Relaxed structures: VRhZn

Biaxial strain was applied to VRhZn in the (001) plane. Positive strain is tensile. The atoms and the rest of the lattice relaxed, so that the only stress is the imposed one.

VRhZn (P4/nmm), relaxed in r2SCAN (our DFT code):
{"group": "P4/nmm", "origin": 2, "cell": {"a": 2.973, "c": 9.086}, "sites": [["Rh", "2c", 0.25, 0.25, 0.2421], ["V", "2c", 0.25, 0.25, 0.9162], ["Zn", "2c", 0.25, 0.25, 0.5837]]}

VRhZn (P4/nmm), relaxed in PBEsol (our DFT code):
{"group": "P4/nmm", "origin": 2, "cell": {"a": 2.96, "c": 9.03}, "sites": [["Rh", "2c", 0.25, 0.25, 0.2416], ["V", "2c", 0.25, 0.25, 0.9173], ["Zn", "2c", 0.25, 0.25, 0.5836]]}

VRhZn (P4/nmm), relaxed in optB88-vdW (VASP):
{"group": "P4/nmm", "origin": 2, "cell": {"a": 2.99, "c": 9.23}, "sites": [["Rh", "2c", 0.25, 0.25, 0.2383], ["V", "2c", 0.25, 0.25, 0.9183], ["Zn", "2c", 0.25, 0.25, 0.5868]]}

VRhZn (P4/nmm), relaxed in vdW-DF3-opt2 (Quantum ESPRESSO):
{"group": "P4/nmm", "origin": 2, "cell": {"a": 2.975, "c": 9.089}, "sites": [["Rh", "2c", 0.25, 0.25, 0.2409], ["V", "2c", 0.25, 0.25, 0.9176], ["Zn", "2c", 0.25, 0.25, 0.584]]}

VRhZn (P4/nmm), relaxed in r2SCAN+D3(BJ)-ATM (our DFT code):
{"group": "P4/nmm", "origin": 2, "cell": {"a": 2.967, "c": 9.049}, "sites": [["Rh", "2c", 0.25, 0.25, 0.2427], ["V", "2c", 0.25, 0.25, 0.9161], ["Zn", "2c", 0.25, 0.25, 0.583]]}

VRhZn (P4/nmm), relaxed in HSE06 (our DFT code):
{"group": "P4/nmm", "origin": 2, "cell": {"a": 2.946, "c": 9.297}, "sites": [["Rh", "2c", 0.25, 0.25, 0.2372], ["V", "2c", 0.25, 0.25, 0.9179], ["Zn", "2c", 0.25, 0.25, 0.5902]]}

VRhZn (P4/nmm), -1% biaxial strain in the (001) plane, relaxed in r2SCAN (our DFT code):
{"group": "P4/nmm", "origin": 2, "cell": {"a": 2.943, "c": 9.211}, "sites": [["Rh", "2c", 0.25, 0.25, 0.2412], ["V", "2c", 0.25, 0.25, 0.917], ["Zn", "2c", 0.25, 0.25, 0.5848]]}

VRhZn (P4/nmm), -1% biaxial strain in the (001) plane, relaxed in PBEsol (our DFT code):
{"group": "P4/nmm", "origin": 2, "cell": {"a": 2.931, "c": 9.159}, "sites": [["Rh", "2c", 0.25, 0.25, 0.2407], ["V", "2c", 0.25, 0.25, 0.9182], ["Zn", "2c", 0.25, 0.25, 0.5847]]}

VRhZn (P4/nmm), -1% biaxial strain in the (001) plane, relaxed in optB88-vdW (VASP):
{"group": "P4/nmm", "origin": 2, "cell": {"a": 2.96, "c": 9.367}, "sites": [["Rh", "2c", 0.25, 0.25, 0.2373], ["V", "2c", 0.25, 0.25, 0.9192], ["Zn", "2c", 0.25, 0.25, 0.5881]]}

VRhZn (P4/nmm), -1% biaxial strain in the (001) plane, relaxed in r2SCAN+D3(BJ)-ATM (our DFT code):
{"group": "P4/nmm", "origin": 2, "cell": {"a": 2.937, "c": 9.172}, "sites": [["Rh", "2c", 0.25, 0.25, 0.2418], ["V", "2c", 0.25, 0.25, 0.917], ["Zn", "2c", 0.25, 0.25, 0.5841]]}

VRhZn (P4/nmm), -1% biaxial strain in the (001) plane, relaxed in HSE06 (our DFT code):
{"group": "P4/nmm", "origin": 2, "cell": {"a": 2.917, "c": 9.421}, "sites": [["Rh", "2c", 0.25, 0.25, 0.2361], ["V", "2c", 0.25, 0.25, 0.9185], ["Zn", "2c", 0.25, 0.25, 0.5913]]}

VRhZn (P4/nmm), -2% biaxial strain in the (001) plane, relaxed in r2SCAN (our DFT code):
{"group": "P4/nmm", "origin": 2, "cell": {"a": 2.914, "c": 9.342}, "sites": [["Rh", "2c", 0.25, 0.25, 0.2403], ["V", "2c", 0.25, 0.25, 0.9178], ["Zn", "2c", 0.25, 0.25, 0.5859]]}

VRhZn (P4/nmm), -2% biaxial strain in the (001) plane, relaxed in PBEsol (our DFT code):
{"group": "P4/nmm", "origin": 2, "cell": {"a": 2.901, "c": 9.294}, "sites": [["Rh", "2c", 0.25, 0.25, 0.2398], ["V", "2c", 0.25, 0.25, 0.919], ["Zn", "2c", 0.25, 0.25, 0.5858]]}

VRhZn (P4/nmm), -2% biaxial strain in the (001) plane, relaxed in optB88-vdW (VASP):
{"group": "P4/nmm", "origin": 2, "cell": {"a": 2.931, "c": 9.507}, "sites": [["Rh", "2c", 0.25, 0.25, 0.2364], ["V", "2c", 0.25, 0.25, 0.92], ["Zn", "2c", 0.25, 0.25, 0.5892]]}

VRhZn (P4/nmm), -2% biaxial strain in the (001) plane, relaxed in r2SCAN+D3(BJ)-ATM (our DFT code):
{"group": "P4/nmm", "origin": 2, "cell": {"a": 2.908, "c": 9.303}, "sites": [["Rh", "2c", 0.25, 0.25, 0.2409], ["V", "2c", 0.25, 0.25, 0.9177], ["Zn", "2c", 0.25, 0.25, 0.5851]]}

VRhZn (P4/nmm), -2% biaxial strain in the (001) plane, relaxed in HSE06 (our DFT code):
{"group": "P4/nmm", "origin": 2, "cell": {"a": 2.887, "c": 9.546}, "sites": [["Rh", "2c", 0.25, 0.25, 0.2351], ["V", "2c", 0.25, 0.25, 0.9189], ["Zn", "2c", 0.25, 0.25, 0.5922]]}

VRhZn (P4/nmm), -3% biaxial strain in the (001) plane, relaxed in r2SCAN (our DFT code):
{"group": "P4/nmm", "origin": 2, "cell": {"a": 2.884, "c": 9.483}, "sites": [["Rh", "2c", 0.25, 0.25, 0.2395], ["V", "2c", 0.25, 0.25, 0.9183], ["Zn", "2c", 0.25, 0.25, 0.5869]]}

VRhZn (P4/nmm), -3% biaxial strain in the (001) plane, relaxed in PBEsol (our DFT code):
{"group": "P4/nmm", "origin": 2, "cell": {"a": 2.871, "c": 9.44}, "sites": [["Rh", "2c", 0.25, 0.25, 0.2391], ["V", "2c", 0.25, 0.25, 0.9195], ["Zn", "2c", 0.25, 0.25, 0.5868]]}

VRhZn (P4/nmm), -3% biaxial strain in the (001) plane, relaxed in optB88-vdW (VASP):
{"group": "P4/nmm", "origin": 2, "cell": {"a": 2.901, "c": 9.655}, "sites": [["Rh", "2c", 0.25, 0.25, 0.2356], ["V", "2c", 0.25, 0.25, 0.9205], ["Zn", "2c", 0.25, 0.25, 0.5902]]}

VRhZn (P4/nmm), -3% biaxial strain in the (001) plane, relaxed in vdW-DF3-opt2 (Quantum ESPRESSO):
{"group": "P4/nmm", "origin": 2, "cell": {"a": 2.886, "c": 9.508}, "sites": [["Rh", "2c", 0.25, 0.25, 0.2383], ["V", "2c", 0.25, 0.25, 0.9198], ["Zn", "2c", 0.25, 0.25, 0.5874]]}

VRhZn (P4/nmm), -3% biaxial strain in the (001) plane, relaxed in r2SCAN+D3(BJ)-ATM (our DFT code):
{"group": "P4/nmm", "origin": 2, "cell": {"a": 2.878, "c": 9.441}, "sites": [["Rh", "2c", 0.25, 0.25, 0.2402], ["V", "2c", 0.25, 0.25, 0.9182], ["Zn", "2c", 0.25, 0.25, 0.5861]]}

VRhZn (P4/nmm), -3% biaxial strain in the (001) plane, relaxed in HSE06 (our DFT code):
{"group": "P4/nmm", "origin": 2, "cell": {"a": 2.858, "c": 9.678}, "sites": [["Rh", "2c", 0.25, 0.25, 0.2342], ["V", "2c", 0.25, 0.25, 0.9192], ["Zn", "2c", 0.25, 0.25, 0.5931]]}

VRhZn (P4/nmm), -3% biaxial strain in the (001) plane, other dimensions held, relaxed in r2SCAN (our DFT code):
{"group": "P4/nmm", "origin": 2, "cell": {"a": 2.884, "c": 9.087}, "sites": [["Rh", "2c", 0.25, 0.25, 0.2437], ["V", "2c", 0.25, 0.25, 0.9172], ["Zn", "2c", 0.25, 0.25, 0.5819]]}

VRhZn (P4/nmm), -3% biaxial strain in the (001) plane, other dimensions held, relaxed in PBEsol (our DFT code):
{"group": "P4/nmm", "origin": 2, "cell": {"a": 2.871, "c": 9.03}, "sites": [["Rh", "2c", 0.25, 0.25, 0.2433], ["V", "2c", 0.25, 0.25, 0.9184], ["Zn", "2c", 0.25, 0.25, 0.5817]]}

VRhZn (P4/nmm), -3% biaxial strain in the (001) plane, other dimensions held, relaxed in optB88-vdW (VASP):
{"group": "P4/nmm", "origin": 2, "cell": {"a": 2.901, "c": 9.23}, "sites": [["Rh", "2c", 0.25, 0.25, 0.2406], ["V", "2c", 0.25, 0.25, 0.9192], ["Zn", "2c", 0.25, 0.25, 0.5843]]}

VRhZn (P4/nmm), -3% biaxial strain in the (001) plane, other dimensions held, relaxed in r2SCAN+D3(BJ)-ATM (our DFT code):
{"group": "P4/nmm", "origin": 2, "cell": {"a": 2.878, "c": 9.049}, "sites": [["Rh", "2c", 0.25, 0.25, 0.2442], ["V", "2c", 0.25, 0.25, 0.9172], ["Zn", "2c", 0.25, 0.25, 0.5814]]}

VRhZn (P4/nmm), -3% biaxial strain in the (001) plane, other dimensions held, relaxed in HSE06 (our DFT code):
{"group": "P4/nmm", "origin": 2, "cell": {"a": 2.858, "c": 9.301}, "sites": [["Rh", "2c", 0.25, 0.25, 0.239], ["V", "2c", 0.25, 0.25, 0.9182], ["Zn", "2c", 0.25, 0.25, 0.5873]]}
